Relaxed structures from a DFT study of SiH4 adsorbed on Rh(111) precovered with 1.9 acac per nm²

They can include metastable forms and reference structures, such as a clean host or a free molecule. Learned potentials proposed many of the starting structures, and made any amorphous part.

A slab (C15H25O6Rh100Si), relaxed in rev-vdW-DF2 with the first 50 atoms held:
147
Lattice="13.4753 0 0 -6.7377 11.67 0 0 0 25" pbc="T T F"
Rh 0 1.556 6
Rh 2.695 1.556 6
Rh 5.39 1.556 6
Rh 8.085 1.556 6
Rh 10.78 1.556 6
Rh -1.347 3.89 6
Rh 1.348 3.89 6
Rh 4.043 3.89 6
Rh 6.738 3.89 6
Rh 9.433 3.89 6
Rh -2.695 6.224 6
Rh 0 6.224 6
Rh 2.695 6.224 6
Rh 5.39 6.224 6
Rh 8.085 6.224 6
Rh -4.043 8.558 6
Rh -1.347 8.558 6
Rh 1.348 8.558 6
Rh 4.043 8.558 6
Rh 6.738 8.558 6
Rh -5.39 10.892 6
Rh -2.695 10.892 6
Rh 0 10.892 6
Rh 2.695 10.892 6
Rh 5.39 10.892 6
Rh 1.348 0.778 8.2
Rh 4.043 0.778 8.2
Rh 6.738 0.778 8.2
Rh 9.433 0.778 8.2
Rh 12.128 0.778 8.2
Rh 0 3.112 8.2
Rh 2.695 3.112 8.2
Rh 5.39 3.112 8.2
Rh 8.085 3.112 8.2
Rh 10.78 3.112 8.2
Rh -1.347 5.446 8.2
Rh 1.348 5.446 8.2
Rh 4.043 5.446 8.2
Rh 6.738 5.446 8.2
Rh 9.433 5.446 8.2
Rh -2.695 7.78 8.2
Rh 0 7.78 8.2
Rh 2.695 7.78 8.2
Rh 5.39 7.78 8.2
Rh 8.085 7.78 8.2
Rh -4.043 10.114 8.2
Rh -1.347 10.114 8.2
Rh 1.348 10.114 8.2
Rh 4.043 10.114 8.2
Rh 6.738 10.114 8.2
Rh 6.741 2.33 10.335
Rh 0.002 4.661 10.349
Rh 8.091 4.656 10.348
Rh 1.355 6.997 10.343
Rh -5.387 9.331 10.348
Rh 2.695 9.339 10.346
Rh 2.697 0.003 10.358
Rh 10.788 -0.001 10.363
Rh 1.341 2.322 10.391
Rh 4.047 2.338 10.409
Rh 9.444 2.313 10.423
Rh 12.125 2.318 10.37
Rh -2.697 4.671 10.377
Rh 2.715 4.658 10.374
Rh 5.387 4.676 10.365
Rh -4.028 6.983 10.363
Rh -1.353 7.004 10.365
Rh 4.058 7.027 10.413
Rh 6.734 6.993 10.37
Rh -2.694 9.326 10.351
Rh -0.026 9.327 10.377
Rh 5.396 9.343 10.354
Rh -6.712 11.667 10.406
Rh -1.369 11.664 10.388
Rh 1.355 11.668 10.4
Rh 5.408 1.548 12.545
Rh -1.34 3.904 12.508
Rh 1.344 3.907 12.516
Rh 6.752 3.937 12.54
Rh 9.434 3.896 12.515
Rh 0.019 6.205 12.496
Rh 2.663 6.227 12.508
Rh 8.087 6.224 12.509
Rh -4.06 8.524 12.54
Rh 1.314 8.528 12.503
Rh 6.74 8.557 12.498
Rh -2.702 10.932 12.538
Rh -0.024 10.864 12.504
Rh 2.621 10.858 12.541
Rh -0.008 1.557 12.582
Rh 2.692 1.596 12.581
Rh 8.043 1.592 12.601
Rh -2.707 6.209 12.603
Rh 5.388 6.262 12.593
Rh 4.004 8.593 12.601
Rh -5.373 10.863 12.579
Rh 5.405 10.871 12.564
Rh 10.77 1.548 12.708
Rh 4.066 3.927 12.717
Rh -1.358 8.542 12.695
O 6.562 1.897 14.296
O 3.502 10.027 14.263
O -3.887 10.515 14.272
H 2.317 1.458 14.405
C 6.401 3.264 14.495
C -3.66 9.161 14.496
C 4.59 10.858 14.504
O -0.349 1.553 14.609
O 5.264 6.014 14.627
O -2.397 6.473 14.623
C 10.903 0.617 14.66
C 4.956 3.624 14.668
C -2.2 8.879 14.653
C 11.832 1.696 14.835
C -1.674 7.556 14.832
C 4.496 4.972 14.858
H 9.914 0.746 15.121
H -1.624 9.697 15.107
H 4.364 2.842 15.157
H 8.421 3.605 15.174
H -1.629 3.84 15.169
H 2.75 6.159 15.247
H 0.159 6.489 15.217
H 7.827 8.719 15.221
H 5.695 9.215 15.335
C 7.391 3.842 15.483
H 7.281 4.933 15.548
C -4.602 8.539 15.503
C 5.521 10.281 15.545
C 11.456 2.918 15.634
H 2.541 4.418 15.649
C 3.245 5.259 15.648
C -0.404 7.347 15.62
H 9.047 7.457 15.568
H 0.238 8.238 15.617
H 6.475 10.821 15.564
H 10.371 3.016 15.761
Si 2.472 1.083 15.888
H 3.884 0.692 16.157
H 1.504 0.049 16.322
H 7.21 3.398 16.48
H -4.425 8.993 16.497
H 5.045 10.362 16.541
H 2.185 2.358 16.617
H -1.548 2.828 16.629
H 3.54 5.482 16.69
H -0.681 7.104 16.662

A slab (C15H25O6Rh100Si), relaxed in rev-vdW-DF2 with the first 50 atoms held:
147
Lattice="13.4753 0 0 -6.7377 11.67 0 0 0 25" pbc="T T F"
Rh 0 1.556 6
Rh 2.695 1.556 6
Rh 5.39 1.556 6
Rh 8.085 1.556 6
Rh 10.78 1.556 6
Rh -1.347 3.89 6
Rh 1.348 3.89 6
Rh 4.043 3.89 6
Rh 6.738 3.89 6
Rh 9.433 3.89 6
Rh -2.695 6.224 6
Rh 0 6.224 6
Rh 2.695 6.224 6
Rh 5.39 6.224 6
Rh 8.085 6.224 6
Rh -4.043 8.558 6
Rh -1.347 8.558 6
Rh 1.348 8.558 6
Rh 4.043 8.558 6
Rh 6.738 8.558 6
Rh -5.39 10.892 6
Rh -2.695 10.892 6
Rh 0 10.892 6
Rh 2.695 10.892 6
Rh 5.39 10.892 6
Rh 1.348 0.778 8.2
Rh 4.043 0.778 8.2
Rh 6.738 0.778 8.2
Rh 9.433 0.778 8.2
Rh 12.128 0.778 8.2
Rh 0 3.112 8.2
Rh 2.695 3.112 8.2
Rh 5.39 3.112 8.2
Rh 8.085 3.112 8.2
Rh 10.78 3.112 8.2
Rh -1.347 5.446 8.2
Rh 1.348 5.446 8.2
Rh 4.043 5.446 8.2
Rh 6.738 5.446 8.2
Rh 9.433 5.446 8.2
Rh -2.695 7.78 8.2
Rh 0 7.78 8.2
Rh 2.695 7.78 8.2
Rh 5.39 7.78 8.2
Rh 8.085 7.78 8.2
Rh -4.043 10.114 8.2
Rh -1.347 10.114 8.2
Rh 1.348 10.114 8.2
Rh 4.043 10.114 8.2
Rh 6.738 10.114 8.2
Rh 0.001 4.664 10.348
Rh 1.352 7 10.342
Rh -5.387 9.335 10.348
Rh 2.694 9.337 10.341
Rh 0.026 0 10.409
Rh 2.696 0.005 10.357
Rh 1.336 2.324 10.388
Rh 4.034 2.349 10.387
Rh 6.745 2.344 10.374
Rh 9.46 2.325 10.379
Rh 12.128 2.321 10.366
Rh -2.694 4.677 10.377
Rh 2.71 4.664 10.367
Rh 5.396 4.672 10.399
Rh 8.084 4.659 10.364
Rh -4.03 6.985 10.364
Rh -1.354 7.007 10.365
Rh 4.053 7.028 10.4
Rh 6.735 6.996 10.368
Rh -2.696 9.328 10.352
Rh -0.027 9.321 10.379
Rh 5.396 9.344 10.352
Rh -1.37 11.664 10.38
Rh 1.355 11.656 10.374
Rh 4.055 11.668 10.36
Rh 5.398 1.54 12.503
Rh 8.091 1.541 12.503
Rh -1.344 3.905 12.503
Rh 1.345 3.91 12.516
Rh 9.439 3.877 12.511
Rh 0.016 6.209 12.498
Rh 2.657 6.228 12.505
Rh 8.092 6.232 12.506
Rh -4.059 8.533 12.54
Rh 1.312 8.531 12.503
Rh 6.743 8.559 12.498
Rh -2.694 10.948 12.548
Rh -0.019 10.893 12.514
Rh 2.615 10.859 12.54
Rh -0.011 1.56 12.582
Rh 2.692 1.601 12.575
Rh 6.769 3.88 12.63
Rh -2.706 6.212 12.596
Rh 5.388 6.279 12.579
Rh 4.004 8.594 12.587
Rh -5.368 10.873 12.583
Rh 5.408 10.87 12.567
Rh 10.777 1.543 12.708
Rh 4.052 3.921 12.667
Rh -1.359 8.553 12.698
O 3.494 10.015 14.253
O -3.885 10.537 14.281
H 2.37 1.484 14.441
C -3.669 9.18 14.495
C 4.579 10.851 14.501
O -0.394 1.589 14.604
O -2.415 6.482 14.616
C 10.878 0.605 14.652
O 6.997 4.269 14.702
O 5.108 6.335 14.666
C -2.211 8.887 14.653
C 11.777 1.713 14.806
C 5.976 3.495 14.825
C 4.583 3.994 14.774
C -1.691 7.562 14.83
C 4.308 5.4 15.007
H 9.885 0.721 15.107
H -1.677 3.852 15.15
H -1.632 9.701 15.112
H 5.454 1.391 15.161
H 7.207 1.778 15.247
H 0.139 6.492 15.207
H 7.814 8.749 15.213
H 3.87 3.321 15.261
H 5.665 9.204 15.348
C 6.196 2.143 15.471
H 2.728 6.765 15.516
C -4.618 8.558 15.496
C 5.5 10.273 15.55
C 11.351 2.938 15.578
H 10.259 3.059 15.6
C -0.424 7.346 15.62
H 9.019 7.474 15.556
H 0.219 8.237 15.625
H 6.458 10.804 15.568
H 2.313 5.028 15.781
C 3.108 5.784 15.834
Si 2.233 1.241 15.95
H 1.284 0.162 16.297
H 3.589 0.912 16.479
H 1.801 2.544 16.542
H -4.439 9.006 16.492
H 5.023 10.367 16.544
H 6.098 2.277 16.565
H 11.725 2.842 16.613
H -0.702 7.093 16.659
H 3.435 5.87 16.886

A slab (C15H25O6Rh100Si), relaxed in rev-vdW-DF2 with the first 50 atoms held:
147
Lattice="13.4753 0 0 -6.7377 11.67 0 0 0 25" pbc="T T F"
Rh 0 1.556 6
Rh 2.695 1.556 6
Rh 5.39 1.556 6
Rh 8.085 1.556 6
Rh 10.78 1.556 6
Rh -1.347 3.89 6
Rh 1.348 3.89 6
Rh 4.043 3.89 6
Rh 6.738 3.89 6
Rh 9.433 3.89 6
Rh -2.695 6.224 6
Rh 0 6.224 6
Rh 2.695 6.224 6
Rh 5.39 6.224 6
Rh 8.085 6.224 6
Rh -4.043 8.558 6
Rh -1.347 8.558 6
Rh 1.348 8.558 6
Rh 4.043 8.558 6
Rh 6.738 8.558 6
Rh -5.39 10.892 6
Rh -2.695 10.892 6
Rh 0 10.892 6
Rh 2.695 10.892 6
Rh 5.39 10.892 6
Rh 1.348 0.778 8.2
Rh 4.043 0.778 8.2
Rh 6.738 0.778 8.2
Rh 9.433 0.778 8.2
Rh 12.128 0.778 8.2
Rh 0 3.112 8.2
Rh 2.695 3.112 8.2
Rh 5.39 3.112 8.2
Rh 8.085 3.112 8.2
Rh 10.78 3.112 8.2
Rh -1.347 5.446 8.2
Rh 1.348 5.446 8.2
Rh 4.043 5.446 8.2
Rh 6.738 5.446 8.2
Rh 9.433 5.446 8.2
Rh -2.695 7.78 8.2
Rh 0 7.78 8.2
Rh 2.695 7.78 8.2
Rh 5.39 7.78 8.2
Rh 8.085 7.78 8.2
Rh -4.043 10.114 8.2
Rh -1.347 10.114 8.2
Rh 1.348 10.114 8.2
Rh 4.043 10.114 8.2
Rh 6.738 10.114 8.2
Rh -0.004 4.672 10.344
Rh 1.349 7.003 10.343
Rh 6.744 6.997 10.342
Rh -5.382 9.335 10.343
Rh 2.692 9.344 10.342
Rh 5.399 9.347 10.347
Rh 0.03 0.007 10.401
Rh 2.705 0.002 10.35
Rh 5.382 0.007 10.425
Rh 10.784 0.002 10.355
Rh 1.339 2.332 10.371
Rh 4.051 2.345 10.364
Rh 6.732 2.312 10.399
Rh 9.447 2.316 10.408
Rh 12.123 2.326 10.368
Rh 8.081 4.647 10.359
Rh 2.717 4.663 10.374
Rh 5.396 4.669 10.36
Rh 10.768 4.673 10.386
Rh -1.36 7.009 10.376
Rh 4.058 7.03 10.419
Rh 9.423 6.971 10.402
Rh -2.689 9.333 10.353
Rh -0.022 9.318 10.384
Rh 1.351 11.661 10.411
Rh 2.678 1.6 12.489
Rh -1.341 3.914 12.506
Rh 1.338 3.921 12.509
Rh 9.433 3.888 12.52
Rh 0.016 6.205 12.502
Rh 2.679 6.24 12.513
Rh 5.389 6.328 12.542
Rh -4.059 8.547 12.521
Rh 1.351 8.511 12.525
Rh 6.742 8.588 12.481
Rh 2.682 10.863 12.531
Rh 5.435 10.891 12.533
Rh 0.021 1.576 12.575
Rh 5.357 1.593 12.605
Rh 6.738 3.901 12.581
Rh -2.72 6.212 12.602
Rh 8.044 6.221 12.588
Rh 4.022 8.602 12.601
Rh -5.36 10.888 12.593
Rh -2.721 10.946 12.554
Rh -0.024 10.886 12.602
Rh 8.097 1.586 12.688
Rh 10.81 1.56 12.696
Rh 4.025 3.947 12.678
Rh -1.391 8.529 12.762
H 0.076 9.37 13.541
H 8.201 1.837 14.314
O 6.568 5.969 14.264
O 3.64 10.055 14.261
O -3.968 10.528 14.277
C 6.312 4.624 14.517
C -3.754 9.171 14.497
C 4.72 10.897 14.499
Si 7.434 0.219 14.558
O -0.245 1.639 14.613
O 4.89 1.965 14.575
C 4.839 4.381 14.628
O -2.491 6.465 14.629
C 11.031 0.655 14.652
C -2.307 8.875 14.694
C 4.222 3.091 14.771
C 11.946 1.738 14.859
C -1.78 7.55 14.869
H 10.063 0.773 15.149
H 4.283 5.228 15.053
H 7.719 8.624 15.11
H 2.326 2.122 15.165
H -1.566 3.877 15.203
H -1.744 9.69 15.169
H 0.078 6.525 15.255
H 8.255 4.226 15.382
H 5.82 9.273 15.363
H 1.748 11.229 15.398
H 2.348 3.873 15.549
C -4.723 8.531 15.464
C 5.657 10.344 15.545
H 6.616 10.878 15.544
H 6.412 0.638 15.568
C 2.942 2.948 15.557
C 7.191 4.085 15.626
H 8.984 7.464 15.583
C 11.52 2.948 15.652
H 10.428 3.024 15.738
C -0.533 7.333 15.691
H 6.986 3.022 15.806
H 0.078 8.241 15.774
H -4.642 9.038 16.445
H 5.186 10.454 16.541
H 3.202 2.698 16.602
H 6.969 4.651 16.55
H -1.519 2.863 16.664
H -0.842 7.012 16.701
